Relaxed surfaces of HfVMo (Imma)

Miller indices refer to the conventional cell with roughly a = 5.2 Å, b = 5.3 Å, c = 7.4 Å. A slab's termination, or an adsorbate's site, needn't be the most stable one. Unless it was free, the lattice is the bulk crystal's, which may come from another functional.

A (101) slab (8 Hf, 8 Mo and 8 V atoms), relaxed in r2SCAN with the first 12 atoms held:
24
Lattice="5.2348 0 0 -2.5464 4.5738 0 0 0 30.4136" pbc="T T F"
V 0 0 11.752
Mo 2.617 0 11.752
V 1.344 2.287 11.752
Hf -1.272 2.286 13.345
Mo 1.324 0.76 13.878
Hf 1.374 3.808 14.41
Mo 0.031 1.52 16.004
V 2.649 1.52 16.004
V -1.242 3.807 16.004
Hf 1.377 3.806 17.597
Mo -1.262 2.28 18.129
Hf 1.334 0.754 18.662
V 3.937 0.794 7.625
V 0.019 3.035 7.625
Mo 2.717 3.018 7.561
Hf 1.324 0.76 9.041
Mo 1.37 3.81 9.628
Hf -1.27 2.285 10.143
Mo 2.686 3.037 20.238
V 3.943 0.756 20.269
V 0.055 3.047 20.269
Hf 1.327 0.758 21.741
Mo 1.336 3.83 22.287
Hf -1.259 2.278 22.754

A (011) slab (8 Hf, 8 Mo and 8 V atoms), relaxed in r2SCAN with the first 12 atoms held:
24
Lattice="5.2036 0 0 2.6018 4.5425 0 0 0 30.6111" pbc="T T F"
Mo 1.301 0.722 11.807
Mo 3.903 0.722 11.807
V 2.602 2.993 11.807
Hf 5.204 2.968 13.423
V 2.602 1.444 13.96
Hf 2.602 4.463 14.498
Mo 1.301 2.166 16.114
Mo 3.903 2.166 16.114
V 5.204 4.438 16.114
Hf 2.602 4.413 17.73
V 5.204 2.889 18.267
Hf 2.602 1.364 18.804
Mo 3.92 3.775 7.583
Mo 6.488 3.775 7.583
V 5.204 1.528 7.657
Hf 2.602 1.509 9.073
V 2.602 4.532 9.646
Hf 5.204 3.016 10.174
V 5.204 1.35 20.425
Mo 3.907 3.618 20.406
Mo 6.5 3.618 20.406
Hf 2.602 1.33 21.962
V 2.602 4.395 22.453
Hf 5.204 2.818 22.975

A (103) slab (20 Hf, 20 Mo and 20 V atoms), relaxed in r2SCAN:
60
Lattice="9.0309 0 0 3.1168 10.1427 0 0 0 26.1137" pbc="T T F"
Mo 6.766 2.087 7.705
Hf 2.321 3.486 8.456
Hf 3.845 8.501 8.451
Mo 8.988 1.404 8.637
V 4.61 1.456 8.712
V 5.381 3.828 8.709
V 6.082 6.634 8.693
V 6.739 8.831 8.712
Mo 10.507 6.494 8.77
Hf 8.303 4.304 8.966
Hf 9.885 9.541 8.973
Mo 2.226 0.682 9.651
Mo 3.888 5.77 9.691
Hf 6.808 2.075 10.62
Hf 8.351 7.143 10.572
V 10.584 5.084 10.728
V 9.018 0.01 10.817
V 0.779 2.528 10.789
Mo 6.097 5.078 10.827
V 11.346 7.62 10.763
Mo 7.617 10.127 10.779
Hf 3.801 2.997 11.079
Hf 5.328 8.07 11.114
Mo 8.34 4.369 11.975
Mo 9.897 9.46 11.982
Hf 2.251 0.694 12.746
Hf 3.812 5.762 12.768
Mo 1.55 3.689 13.037
V 7.618 8.769 13.03
V 5.277 1.154 13.057
V 6.052 3.681 13.084
V 6.835 6.225 13.057
Mo 3.089 8.761 13.076
Hf 9.858 6.688 13.346
Hf 8.302 1.613 13.367
Mo 3.773 2.99 14.132
Mo 5.33 8.081 14.138
Hf 8.342 4.38 15
Hf 9.869 9.453 15.035
V 1.536 2.297 15.297
Mo 6.053 2.323 15.335
Mo 7.573 7.372 15.286
V 3.86 9.922 15.325
V 2.324 4.831 15.351
V 3.086 7.367 15.386
Hf 3.745 0.232 15.493
Hf 5.319 5.307 15.542
Mo 9.782 6.68 16.423
Mo 8.327 1.625 16.462
Hf 3.785 2.909 17.14
Hf 5.367 8.146 17.148
Mo 3.163 5.956 17.344
V 5.943 0.851 17.402
V 6.931 3.619 17.402
V 7.588 5.816 17.421
V 8.289 8.623 17.405
Mo 1.565 0.903 17.477
Hf 9.825 3.949 17.663
Hf 11.349 8.964 17.658
Mo 3.787 0.22 18.409

A (001) slab (16 Hf, 16 Mo and 16 V atoms), relaxed in r2SCAN:
48
Lattice="5.3054 0 0 0 10.4071 0 0 0 29.7498" pbc="T T F"
V 0.404 0 7.605
V 2.248 0 7.605
Hf 1.326 2.592 8.584
Hf 1.326 7.816 8.584
Mo 3.979 1.303 9.267
Mo 3.979 9.104 9.267
Mo 3.979 3.907 9.37
Mo 3.979 6.5 9.37
Hf 1.326 0 10.295
Hf 1.326 5.204 10.325
V 2.666 2.62 11.176
V 5.292 2.62 11.176
V 2.666 7.788 11.176
V 5.292 7.788 11.176
Hf 3.979 0 12.079
Hf 3.979 5.204 12.103
Mo 1.326 1.3 13.013
Mo 1.326 3.899 13.042
Mo 1.326 6.508 13.042
Mo 1.326 9.107 13.013
Hf 3.979 2.598 13.944
Hf 3.979 7.809 13.944
V 0.002 0 14.865
V 2.651 0 14.865
V 2.655 5.204 14.884
V 5.303 5.204 14.884
Hf 1.326 2.606 15.806
Hf 1.326 7.802 15.806
Mo 3.979 1.305 16.707
Mo 3.979 3.903 16.736
Mo 3.979 6.504 16.736
Mo 3.979 9.102 16.707
Hf 1.326 0 17.647
Hf 1.326 5.204 17.671
V 0.013 2.584 18.574
V 2.64 2.584 18.574
V 0.013 7.823 18.574
V 2.64 7.823 18.574
Hf 3.979 0 19.425
Hf 3.979 5.204 19.455
Mo 1.326 1.297 20.38
Mo 1.326 9.11 20.38
Mo 1.326 3.9 20.483
Mo 1.326 6.507 20.483
Hf 3.979 2.612 21.166
Hf 3.979 7.795 21.166
V 3.057 5.204 22.144
V 4.901 5.204 22.144

A (121) slab (20 Hf, 20 Mo and 20 V atoms), relaxed in r2SCAN:
60
Lattice="9.0259 0 0 -3.026 10.0228 0 0 0 26.253" pbc="T T F"
Mo 5.211 6.991 7.733
Hf 2.209 3.4 8.476
Hf 0.729 8.45 8.451
Mo -2.317 8.872 8.638
V -0.081 1.497 8.719
Mo -0.709 3.779 8.707
V -1.605 6.409 8.75
V 3.149 6.413 8.693
V 4.573 1.327 8.799
Hf 5.259 4.388 9
Hf 3.784 9.288 8.982
Mo 2.197 0.66 9.719
Mo 0.76 5.685 9.721
Hf 6.769 2.038 10.621
Hf 5.258 7.05 10.647
Mo 3.751 2.495 10.84
V 7.503 4.982 10.838
V 1.494 9.992 10.797
V 5.982 10.012 10.839
V 2.993 4.998 10.861
Mo 2.238 7.496 10.858
Hf -0.789 7.958 11.119
Hf 0.732 2.944 11.161
Mo 5.248 4.313 12.036
Mo 3.735 9.303 12.019
Hf 2.255 0.643 12.833
Hf 0.75 5.662 12.818
Mo 8.269 1.102 13.126
V 3.01 3.609 13.135
V 7.516 3.611 13.119
Mo 6.756 6.113 13.126
V 1.477 8.617 13.118
V 5.997 8.615 13.134
Hf 5.258 1.561 13.42
Hf 3.737 6.564 13.435
Mo 0.751 2.923 14.234
Mo -0.761 7.912 14.217
Hf 5.276 4.268 15.133
Hf 3.755 9.282 15.092
V 7.531 2.214 15.414
Mo 2.249 4.73 15.395
V 1.494 7.228 15.392
V 6.01 7.244 15.415
Mo 0.736 9.731 15.413
V 2.993 2.233 15.456
Hf 0.744 0.165 15.632
Hf -0.771 5.176 15.606
Mo 5.316 1.543 16.534
Mo 3.727 6.541 16.532
Hf 0.703 2.938 17.271
Hf -0.772 7.838 17.253
V 7.594 0.706 17.534
V 2.94 0.876 17.454
V 6.092 5.817 17.503
Mo 5.196 8.447 17.546
Mo 6.803 3.354 17.615
V 1.337 5.813 17.56
Hf 3.758 3.776 17.802
Hf 2.278 8.826 17.777
Mo -0.724 5.235 18.52

A (110) slab (16 Hf, 16 Mo and 16 V atoms), relaxed in r2SCAN:
48
Lattice="5.2348 0 0 -0.0798 10.4694 0 0 0 29.8599" pbc="T T F"
Mo 1.566 1.177 7.635
V 3.703 1.298 7.7
Hf 2.559 3.847 8.559
Hf 2.573 9.145 8.555
Mo -0.014 2.568 9.336
V -0.05 10.408 9.348
Mo 0.007 7.737 9.357
V -0.019 5.299 9.452
Hf 2.617 1.248 10.326
Hf 2.585 6.52 10.335
V 1.292 3.898 11.162
Mo 3.919 3.894 11.184
V 1.253 9.087 11.199
Mo 3.875 9.104 11.222
Hf 0.023 1.258 12.126
Hf 0.002 6.503 12.139
V 2.647 2.564 13.058
Mo 2.636 5.163 13.074
V 2.605 7.791 13.101
Mo 2.585 10.406 13.065
Hf 0.031 3.859 13.99
Hf -0.01 9.093 13.997
Mo 1.374 1.234 14.917
V 3.992 1.236 14.92
Mo 1.337 6.466 14.942
V 3.954 6.464 14.939
Hf 2.68 3.84 15.87
Hf 2.641 9.076 15.863
Mo 0.075 2.537 16.786
V 0.064 5.135 16.802
Mo 0.046 7.763 16.795
V 0.026 10.378 16.759
Hf 2.709 1.197 17.721
Hf 2.687 6.442 17.734
Mo 3.991 9.065 18.638
V 1.419 3.802 18.698
Mo 4.027 3.806 18.676
V 1.378 9.082 18.661
Hf 0.126 1.179 19.525
Hf 0.094 6.452 19.534
V 2.73 2.401 20.408
Mo 2.725 5.132 20.524
V 2.681 7.761 20.512
Mo 2.624 10.433 20.503
Hf 0.152 3.853 21.301
Hf 0.058 9.024 21.305
V 4.243 6.402 22.16
Mo 1.145 6.523 22.225

A (211) slab (20 Hf, 20 Mo and 20 V atoms), relaxed in r2SCAN:
60
Lattice="9.085 0 0 2.8885 10.0633 0 0 0 26.1348" pbc="T T F"
V 7.535 1.806 7.752
Hf 4.452 5.495 8.449
Hf 3.032 0.44 8.465
Mo 5.372 2.414 8.613
Mo 9.784 2.449 8.619
Mo 2.223 7.361 8.624
V 1.537 5.171 8.699
V 9.024 0.062 8.755
Mo 6.707 7.452 8.769
Hf 7.505 4.482 8.967
Hf 8.992 9.633 8.97
V 3.014 3.181 9.703
V 4.38 8.185 9.738
Hf 7.56 1.797 10.618
Hf 9.001 6.826 10.565
V 4.559 1.357 10.8
Mo 9.819 3.869 10.8
V 5.99 6.36 10.803
Mo 6.71 8.9 10.824
Mo 5.274 3.862 10.856
Mo 11.235 8.886 10.85
Hf 1.517 0.891 11.099
Hf 2.98 5.918 11.127
V 7.528 4.514 11.978
V 8.988 9.566 11.975
Hf 3.025 3.151 12.76
Hf 4.467 8.184 12.788
Mo 3.816 0.173 13.044
Mo 9.801 5.195 13.037
Mo 8.369 0.186 13.098
V 9.085 2.691 13.067
Mo 5.269 5.209 13.091
V 10.529 7.722 13.067
Hf 7.506 7.26 13.347
Hf 6.06 2.231 13.375
V 1.557 0.868 14.157
V 2.985 5.879 14.16
Hf 7.568 4.491 15.036
Hf 8.993 9.527 15.008
Mo 3.811 1.519 15.279
Mo 8.351 1.512 15.334
V 4.526 4.025 15.335
Mo 5.264 6.544 15.31
Mo 9.823 6.559 15.285
V 5.984 9.085 15.332
Hf 1.525 3.584 15.516
Hf 2.972 8.619 15.57
V 6.07 2.2 16.432
V 7.593 7.26 16.396
Hf 1.579 0.899 17.168
Hf 2.982 5.811 17.164
V 7.548 0.21 17.435
V 9.146 5.319 17.38
Mo 5.267 7.992 17.365
Mo 8.386 2.932 17.516
Mo 3.713 2.968 17.522
Mo 9.751 8.084 17.511
Hf 6.053 4.941 17.67
Hf 7.521 9.95 17.685
V 1.55 3.575 18.383

A (013) slab (20 Hf, 20 Mo and 20 V atoms), relaxed in r2SCAN:
60
Lattice="9.1487 0 0 -2.9597 9.9774 0 0 0 26.1525" pbc="T T F"
V 2.236 0.655 7.752
Hf 6.884 2.048 8.442
Hf 5.314 6.98 8.46
Mo 4.522 0.03 8.64
Mo 3.785 2.462 8.62
V 0.164 0.058 8.699
Mo 3.051 5.045 8.675
Mo 2.388 7.437 8.681
V 7.662 4.968 8.785
Hf 0.815 2.906 8.965
Hf -0.695 7.99 8.981
V 5.3 4.28 9.748
V 3.868 9.279 9.752
Hf 2.282 0.681 10.602
Hf 0.793 5.667 10.577
Mo 8.371 1.115 10.828
V 3.048 3.638 10.812
Mo 7.62 3.606 10.819
Mo 6.869 6.128 10.828
V 1.587 8.599 10.801
Mo 6.147 8.606 10.842
Hf 5.299 1.567 11.094
Hf 3.819 6.559 11.138
V 0.758 2.93 11.976
V -0.728 7.941 11.986
Hf 5.319 4.286 12.801
Hf 3.845 9.283 12.781
Mo 3.012 2.246 13.083
V 7.582 2.253 13.064
Mo 2.273 4.745 13.076
Mo 1.534 7.244 13.069
V 6.114 7.237 13.088
Mo 0.793 9.734 13.076
Hf 0.702 0.207 13.372
Hf -0.772 5.205 13.352
V 5.274 1.549 14.167
V 3.789 6.56 14.176
Hf 0.727 2.931 15.014
Hf -0.752 7.923 15.059
Mo 7.548 0.884 15.311
Mo 6.826 3.363 15.325
V 1.499 5.853 15.34
Mo 6.076 5.884 15.334
Mo 5.324 8.376 15.325
V 2.959 0.892 15.352
Hf 3.754 3.823 15.576
Hf 2.265 8.809 15.551
V 0.678 0.212 16.401
V -0.753 5.21 16.405
Hf 5.241 1.5 17.171
Hf 3.732 6.584 17.187
V 6.033 4.522 17.367
Mo 2.158 2.053 17.472
Mo 1.496 4.446 17.478
Mo 0.761 7.029 17.533
V 4.383 9.432 17.453
Mo 0.025 9.46 17.512
Hf 8.381 2.511 17.692
Hf 6.811 7.442 17.71
V 2.311 8.835 18.401

A (100) slab (10 Hf, 10 Mo and 10 V atoms), relaxed in r2SCAN with the first 12 atoms held:
30
Lattice="5.3054 0 0 0 7.3749 0 0 0 26.708" pbc="T T F"
V 0 0 11.403
V 2.653 0 11.403
Hf 1.326 2.764 11.403
Hf 3.979 4.611 11.403
Mo 3.979 1.844 12.704
Mo 1.326 5.531 12.704
Hf 1.326 0.924 14.004
V 0 3.687 14.004
V 2.653 3.687 14.004
Hf 3.979 6.451 14.004
Mo 3.979 1.844 15.305
Mo 1.326 5.531 15.305
Mo 3.979 1.862 7.668
Mo 1.326 5.512 7.668
Hf 1.326 0.932 8.805
V 0 3.687 8.826
V 2.653 3.687 8.826
Hf 3.979 6.443 8.805
Mo 3.979 1.831 10.098
Mo 1.326 5.544 10.098
Hf 1.326 2.772 16.637
Hf 3.979 4.603 16.637
V 0 0 16.673
V 2.653 0 16.673
Mo 3.979 1.863 17.985
Mo 1.326 5.512 17.985
Hf 1.326 0.965 19.068
V 0 3.687 19.102
V 2.653 3.687 19.102
Hf 3.979 6.41 19.068

A (112) slab (10 Hf, 10 Mo and 10 V atoms), relaxed in r2SCAN with the first 12 atoms held:
30
Lattice="5.2348 0 0 -0.1022 7.4306 0 0 0 26.7781" pbc="T T F"
Mo 1.313 1.804 11.426
V 3.93 1.804 11.426
Hf -0.033 4.591 11.424
Hf 2.557 6.448 11.427
Mo 2.606 3.644 12.734
V -0.062 7.359 12.734
Hf 2.656 0.84 14.042
Hf 0.01 2.697 14.044
V 1.282 5.484 14.043
Mo 3.899 5.484 14.043
V 2.626 3.608 15.351
Mo -0.042 7.323 15.351
V 0.032 0.036 7.681
Mo 2.555 3.585 7.686
Hf 2.623 0.895 8.848
Hf -0.029 2.781 8.842
V 1.242 5.53 8.836
Mo 3.863 5.532 8.779
V 2.58 3.665 10.053
Mo -0.077 7.385 10.083
Mo 1.331 1.721 16.685
V 3.949 1.737 16.7
Hf 0.001 4.535 16.681
Hf 2.605 6.352 16.692
Mo 2.638 3.58 18.005
V -0.036 7.259 17.988
Hf 2.693 0.708 19.124
Hf 0.007 2.695 19.129
V 1.361 5.381 19.166
Mo 4.089 5.505 19.221

A (010) slab (20 Hf, 20 Mo and 20 V atoms), relaxed in r2SCAN:
60
Lattice="7.3749 0 0 0 10.4071 0 0 0 28.2635" pbc="T T F"
V 3.712 7.816 7.762
V 7.35 10.398 7.764
Mo 1.846 3.903 8.839
Mo 1.875 1.371 8.858
Hf 6.57 2.541 8.939
Hf 4.496 5.266 8.94
Mo 1.814 6.435 8.858
Hf 6.42 7.838 8.903
Mo 1.842 9.106 8.877
Hf 4.641 10.376 8.899
V 3.683 7.817 10.149
V 0.004 10.398 10.147
V 3.659 2.612 10.172
V 0.031 5.194 10.171
Mo 5.534 3.903 11.449
Hf 2.752 0.024 11.463
Mo 5.538 1.302 11.482
Hf 0.954 2.615 11.473
Hf 2.739 5.191 11.471
Mo 5.526 6.504 11.486
Hf 0.929 7.782 11.462
Mo 5.528 9.106 11.508
V 7.361 0.005 12.817
V 3.687 2.611 12.806
V 0.007 5.195 12.812
V 3.691 7.8 12.823
Hf 4.606 0 14.132
Mo 1.837 1.299 14.138
Hf 6.445 2.604 14.128
Mo 1.85 3.901 14.131
Hf 4.625 5.204 14.132
Mo 1.85 6.506 14.132
Hf 6.445 7.803 14.136
Mo 1.837 9.108 14.126
V 3.691 2.607 15.44
V 7.361 10.402 15.446
V 0.007 5.212 15.452
V 3.687 7.796 15.458
Mo 5.528 1.301 16.756
Hf 0.929 2.625 16.801
Mo 5.526 3.903 16.777
Hf 2.739 5.217 16.793
Mo 5.534 6.504 16.815
Hf 0.954 7.793 16.791
Mo 5.538 9.105 16.782
Hf 2.752 10.383 16.8
V 0.004 0.009 18.116
V 3.683 2.59 18.115
V 0.031 5.213 18.092
V 3.659 7.795 18.091
Hf 4.496 5.141 19.323
Hf 6.57 7.866 19.325
Hf 4.641 0.031 19.365
Mo 1.842 1.301 19.387
Hf 6.42 2.57 19.361
Mo 1.814 3.973 19.405
Mo 1.846 6.504 19.425
Mo 1.875 9.036 19.405
V 7.35 0.009 20.5
V 3.712 2.591 20.501

A (031) slab (24 Hf, 24 Mo and 24 V atoms), relaxed in r2SCAN:
72
Lattice="10.4071 0 0 2.6018 11.376 0 0 0 25.3183" pbc="T T F"
V 10.399 0.541 7.759
Hf 2.616 7.267 7.953
Hf 7.807 7.373 7.969
Mo 3.911 9.833 8.419
Mo 11.703 9.833 8.413
Mo 6.538 9.862 8.425
Mo 9.075 9.861 8.421
V 2.548 4.034 8.571
V 7.845 4.035 8.576
Hf 2.557 1.133 9.064
Hf 7.843 1.136 9.065
V 5.211 7.886 9.266
V 10.408 7.883 9.256
Hf 10.402 2.925 9.508
Hf 5.2 2.968 9.49
Mo 1.304 5.689 10.048
Mo 6.498 5.704 10.047
Mo 9.104 5.702 10.04
Mo 3.909 5.69 10.057
V 7.807 11.323 10.123
V 2.599 11.368 10.13
Hf 2.603 8.388 10.754
Hf 7.808 8.402 10.764
V 2.603 3.55 10.895
V 7.799 3.554 10.888
Hf 10.395 10.149 11.146
Hf 5.217 10.151 11.15
Mo 1.306 1.474 11.817
Mo 3.901 1.467 11.785
Mo 6.505 1.467 11.786
Mo 9.096 1.475 11.82
V 5.207 7.154 11.785
V 10.405 7.153 11.779
Hf 5.202 4.18 12.43
Hf 10.407 4.192 12.438
V 2.601 10.763 12.668
V 7.807 10.752 12.65
Hf 7.806 5.947 12.88
Hf 2.604 5.959 12.889
V 2.598 2.985 13.533
V 7.807 2.986 13.539
Mo 3.905 8.672 13.533
Mo 6.499 8.664 13.501
Mo 9.117 8.664 13.499
Mo 11.707 8.672 13.533
Hf 5.19 11.364 14.169
Hf 10.419 11.366 14.172
V 5.202 6.589 14.424
V 10.413 6.585 14.431
Hf 10.405 1.736 14.554
Hf 5.202 1.751 14.564
V 7.808 10.147 15.189
V 2.6 10.192 15.196
Mo 1.307 4.435 15.272
Mo 3.896 4.449 15.261
Mo 9.108 4.437 15.278
Mo 6.501 4.45 15.27
Hf 2.606 7.171 15.828
Hf 7.811 7.214 15.81
V 2.594 2.253 16.052
V 7.805 2.256 16.063
Hf 5.248 9.006 16.255
Hf 10.369 9.003 16.253
V 5.258 6.104 16.747
V 10.368 6.104 16.742
Mo 1.267 0.277 16.893
Mo 3.895 0.306 16.899
Mo 6.51 0.306 16.905
Mo 9.138 0.277 16.897
Hf 10.405 2.765 17.35
Hf 5.19 2.872 17.365
V 7.813 9.598 17.559
